Relaxed crystal structures

KMnSn3O8 (Cm), relaxed in r2SCAN+U:
{"group": "Cm", "cell": {"a": 14.481, "b": 3.209, "c": 10.242, "beta": 134.04}, "sites": [["K", "2a", 0, 0, 0], ["Mn", "2a", 0.319, 0, 0.1719], ["Sn", "2a", 0.1288, 0, 0.4684], ["Sn", "2a", 0.6564, 0, 0.8203], ["Sn", "2a", 0.8349, 0, 0.4954], ["O", "2a", 0.0288, 0, 0.6943], ["O", "2a", 0.2883, 0, 0.9541], ["O", "2a", 0.3232, 0, 0.361], ["O", "2a", 0.3288, 0, 0.6252], ["O", "2a", 0.6383, 0, 0.3402], ["O", "2a", 0.6584, 0, 0.6232], ["O", "2a", 0.6814, 0, 0.0391], ["O", "2a", 0.9407, 0, 0.2821]]}

Mn2SnO4 (Imma), relaxed in r2SCAN+U:
{"group": "Imma", "cell": {"a": 6.212, "b": 6.318, "c": 8.986}, "sites": [["Sn", "4a", 0, 0, 0], ["Mn", "4d", 0.25, 0.25, 0.75], ["Mn", "4e", 0, 0.25, 0.3599], ["O", "8h", 0, 0.9862, 0.2268], ["O", "8i", 0.2257, 0.25, 0.9989]]}
